Relaxed structures: P-43m Cu3VSe4(110) on P63/mmc MoS2(0001)

2 cells of Cu3VSe4(110) on 10 of MoS2(0001), with [001] along [1-100]; the film is strained by +1.2% and −0.9% in the plane and −0.2% along its normal. The learned potential PET-MAD placed the film on the substrate, for up to three pairs of terminations. DFT then relaxed up to 6 Å on each side of the interface, with the rest of the substrate held and the rest of the film rigid, and the same atoms of each slab alone.

The interface (36 Cu, 40 Mo, 80 S, 48 Se and 12 V atoms), relaxed in r2SCAN+rVV10:
216
Lattice="0 5.4989 0 -15.8738 0 0 0 0 60.48" pbc="T T F"
S -14.288 0.918 6.511
S -11.113 0.918 6.511
S -7.938 0.918 6.511
S -4.763 0.918 6.511
S -1.589 0.918 6.511
S -12.7 3.667 6.511
S -9.525 3.667 6.511
S -6.351 3.667 6.511
S -3.176 3.667 6.511
S -0.001 3.667 6.511
Mo -12.701 1.833 8.066
Mo -9.527 1.833 8.066
Mo -6.352 1.833 8.066
Mo -3.177 1.833 8.066
Mo -0.002 1.833 8.066
Mo -14.289 4.583 8.066
Mo -11.114 4.583 8.066
Mo -7.939 4.583 8.066
Mo -4.764 4.583 8.066
Mo -1.59 4.583 8.066
S -14.289 0.918 9.622
S -11.114 0.918 9.622
S -7.939 0.918 9.622
S -4.764 0.918 9.622
S -1.589 0.918 9.622
S -12.701 3.668 9.622
S -9.526 3.668 9.622
S -6.352 3.668 9.622
S -3.177 3.668 9.622
S -0.002 3.668 9.622
S -12.699 1.833 12.672
S -9.524 1.833 12.672
S -6.349 1.833 12.672
S -3.175 1.833 12.672
S 0 1.833 12.672
S -14.287 4.582 12.672
S -11.112 4.582 12.672
S -7.937 4.582 12.672
S -4.762 4.582 12.672
S -1.587 4.582 12.672
Mo -14.287 0.916 14.227
Mo -11.112 0.916 14.227
Mo -7.937 0.916 14.227
Mo -4.762 0.916 14.227
Mo -1.587 0.916 14.227
Mo -12.699 3.666 14.227
Mo -9.524 3.666 14.227
Mo -6.349 3.666 14.227
Mo -3.175 3.666 14.227
Mo 0 3.666 14.227
S -12.699 1.833 15.783
S -9.524 1.833 15.783
S -6.349 1.833 15.783
S -3.175 1.833 15.783
S 0 1.833 15.783
S -14.287 4.582 15.783
S -11.112 4.582 15.783
S -7.937 4.582 15.783
S -4.762 4.582 15.783
S -1.587 4.582 15.783
S -14.287 0.916 18.873
S -11.112 0.916 18.873
S -7.937 0.916 18.873
S -4.762 0.916 18.873
S -1.587 0.916 18.873
S -12.699 3.666 18.873
S -9.524 3.666 18.873
S -6.349 3.666 18.873
S -3.175 3.666 18.873
S 0 3.666 18.873
Mo -12.699 1.833 20.429
Mo -9.524 1.833 20.429
Mo -6.349 1.833 20.429
Mo -3.175 1.833 20.429
Mo 0 1.833 20.429
Mo -14.287 4.582 20.429
Mo -11.112 4.582 20.429
Mo -7.937 4.582 20.429
Mo -4.762 4.582 20.429
Mo -1.587 4.582 20.429
S -14.287 0.916 21.984
S -11.112 0.916 21.984
S -7.937 0.916 21.984
S -4.762 0.916 21.984
S -1.587 0.916 21.984
S -12.699 3.666 21.984
S -9.524 3.666 21.984
S -6.349 3.666 21.984
S -3.175 3.666 21.984
S 0 3.666 21.984
S -12.698 1.837 25.007
S -9.524 1.837 24.993
S -6.313 1.833 25.035
S -11.112 4.585 25.001
S -7.92 4.579 25.003
S -3.173 1.845 25.096
S -0.02 1.837 25.051
S -14.299 4.577 25.051
S -4.738 4.578 25.1
S -1.609 4.571 25.091
Mo -7.939 0.925 26.544
Mo -14.27 0.932 26.575
Mo -11.107 0.918 26.558
Mo -4.759 0.914 26.637
Mo -1.588 0.909 26.631
Mo -12.673 3.66 26.571
Mo -9.526 3.67 26.551
Mo -6.363 3.663 26.599
Mo -0.004 3.66 26.626
Mo -3.175 3.66 26.679
S -15.844 1.81 28.139
S -12.674 1.835 28.132
S -9.525 1.838 28.113
S -6.374 1.821 28.129
S -14.233 4.599 28.142
S -11.094 4.586 28.122
S -7.97 4.613 28.093
S -3.171 1.814 28.215
S -1.57 4.585 28.2
S -4.826 4.577 28.25
Cu -14.218 4.631 30.329
Cu -5.59 4.562 30.392
Se -7.453 3.148 30.73
Se -0.08 3.178 30.88
Se -13.446 0.303 32.236
Se -5.319 0.35 32.363
Se -9.178 0.356 32.472
V -7.307 4.537 32.54
Cu -7.259 1.757 32.624
V -15.44 4.545 32.635
Se -1.397 0.408 32.681
Cu -15.324 1.763 32.665
Cu -13.258 4.596 34.377
Cu -5.308 4.581 34.423
Se -11.29 3.242 34.476
Se -7.281 3.229 34.496
Se -3.366 3.209 34.492
Cu -9.286 4.562 34.459
Se -15.218 3.214 34.558
Cu -1.372 4.486 34.565
Se -13.24 0.433 36.405
Se -9.387 0.428 36.407
Se -5.303 0.433 36.405
Se -1.45 0.428 36.407
Cu -11.315 1.834 36.407
Cu -3.378 1.834 36.407
V -11.311 4.582 36.407
V -3.374 4.582 36.407
Se -11.307 3.237 38.336
Se -3.37 3.237 38.336
Se -15.274 3.239 38.392
Se -7.337 3.239 38.392
Cu -13.29 4.572 38.363
Cu -9.323 4.57 38.364
Cu -5.353 4.572 38.363
Cu -1.387 4.57 38.364
Se -13.355 0.428 40.322
Se -9.272 0.433 40.32
Se -5.418 0.428 40.322
Se -1.335 0.433 40.32
Cu -15.283 1.834 40.322
Cu -7.346 1.834 40.322
V -15.279 4.582 40.322
V -7.342 4.582 40.322
Se -15.275 3.237 42.251
Se -11.305 3.239 42.307
Se -7.338 3.237 42.251
Se -3.368 3.239 42.307
Cu -13.292 4.57 42.279
Cu -9.321 4.572 42.278
Cu -5.355 4.57 42.279
Cu -1.384 4.572 42.278
Se -13.24 0.433 44.235
Se -9.387 0.428 44.237
Se -5.303 0.433 44.235
Se -1.45 0.428 44.237
Cu -11.315 1.834 44.236
Cu -3.378 1.834 44.236
V -11.311 4.582 44.237
V -3.374 4.582 44.237
Se -15.274 3.239 46.222
Se -11.307 3.237 46.166
Se -7.337 3.239 46.222
Se -3.37 3.237 46.166
Cu -13.29 4.572 46.193
Cu -9.323 4.57 46.194
Cu -5.353 4.572 46.193
Cu -1.387 4.57 46.194
Se -13.355 0.428 48.152
Se -9.272 0.433 48.15
Se -5.418 0.428 48.152
Se -1.335 0.433 48.15
Cu -15.283 1.834 48.151
Cu -7.346 1.834 48.151
V -15.279 4.582 48.152
V -7.342 4.582 48.152
Se -15.278 3.236 50.076
Se -11.337 3.24 50.14
Se -7.341 3.236 50.076
Se -3.4 3.24 50.14
Cu -13.31 4.604 50.127
Cu -9.334 4.551 50.098
Cu -5.373 4.604 50.127
Cu -1.397 4.551 50.098
Se -9.331 0.467 52.022
Se -1.393 0.467 52.022
Se -13.213 0.39 52.13
Se -5.276 0.39 52.13
Cu -11.312 1.84 52.082
Cu -3.376 1.84 52.082
V -11.339 4.598 52.055
V -3.402 4.598 52.055
Cu -9.32 4.244 53.538
Cu -1.383 4.244 53.538
Se -11.323 3.257 53.995
Se -3.386 3.257 53.995

The strained slab of P-43m Cu3VSe4(110) alone (36 Cu, 48 Se and 12 V atoms), relaxed in r2SCAN+rVV10:
96
Lattice="0 5.4989 0 -15.8738 0 0 0 0 38.4" pbc="T T F"
Se -7.361 3.25 7.491
Se -15.297 3.25 7.491
Cu -13.373 4.413 7.812
Cu -5.436 4.412 7.813
Se -9.234 0.389 9.345
Se -1.297 0.389 9.345
Cu -15.277 1.838 9.409
Cu -7.341 1.838 9.409
V -15.294 4.586 9.434
V -7.357 4.586 9.434
Se -13.297 0.468 9.481
Se -5.361 0.467 9.481
Cu -1.395 4.614 11.35
Se -15.305 3.231 11.356
Se -11.307 3.248 11.408
Se -7.368 3.231 11.357
Se -3.37 3.248 11.408
Cu -13.315 4.549 11.399
Cu -5.378 4.549 11.4
Cu -9.332 4.613 11.35
Se -13.238 0.445 13.329
Se -9.385 0.44 13.33
Se -5.301 0.445 13.329
Se -1.448 0.44 13.33
Cu -11.313 1.846 13.33
Cu -3.376 1.846 13.33
V -11.309 4.594 13.331
V -3.372 4.594 13.331
Se -11.305 3.249 15.259
Se -3.368 3.249 15.259
Se -15.272 3.252 15.316
Se -7.335 3.252 15.316
Cu -13.288 4.584 15.287
Cu -9.321 4.582 15.287
Cu -5.351 4.584 15.287
Cu -1.385 4.582 15.287
Se -13.353 0.44 17.245
Se -9.27 0.445 17.244
Se -5.416 0.44 17.245
Se -1.333 0.445 17.244
Cu -15.281 1.846 17.245
Cu -7.345 1.846 17.245
V -15.277 4.594 17.245
V -7.34 4.594 17.245
Se -15.273 3.249 19.174
Se -7.336 3.249 19.174
Se -11.303 3.252 19.231
Se -3.366 3.252 19.231
Cu -13.29 4.582 19.202
Cu -9.319 4.584 19.201
Cu -5.353 4.582 19.202
Cu -1.382 4.584 19.201
Se -13.238 0.445 21.159
Se -9.385 0.44 21.16
Se -5.301 0.445 21.159
Se -1.448 0.44 21.16
Cu -11.313 1.846 21.16
Cu -3.376 1.846 21.16
V -11.309 4.594 21.16
V -3.372 4.594 21.16
Se -11.305 3.249 23.089
Se -3.368 3.249 23.089
Se -15.272 3.252 23.146
Se -7.335 3.252 23.146
Cu -13.288 4.584 23.116
Cu -9.321 4.582 23.117
Cu -5.351 4.584 23.116
Cu -1.385 4.582 23.117
Se -13.353 0.44 25.075
Se -9.27 0.445 25.074
Se -5.416 0.44 25.075
Se -1.333 0.445 25.074
Cu -15.281 1.846 25.075
Cu -7.345 1.846 25.075
V -15.277 4.594 25.075
V -7.34 4.594 25.075
Se -15.276 3.248 26.999
Se -7.339 3.248 26.999
Cu -9.332 4.563 27.021
Cu -1.395 4.563 27.021
Se -11.335 3.253 27.064
Se -3.398 3.253 27.064
Cu -13.308 4.616 27.05
Cu -5.371 4.616 27.05
Se -9.329 0.479 28.945
Se -1.391 0.479 28.945
Cu -11.31 1.853 29.005
Cu -3.374 1.853 29.005
V -11.337 4.611 28.979
V -3.4 4.611 28.979
Se -13.211 0.403 29.053
Se -5.274 0.403 29.053
Cu -9.318 4.257 30.462
Cu -1.381 4.257 30.462
Se -11.321 3.269 30.919
Se -3.384 3.269 30.919
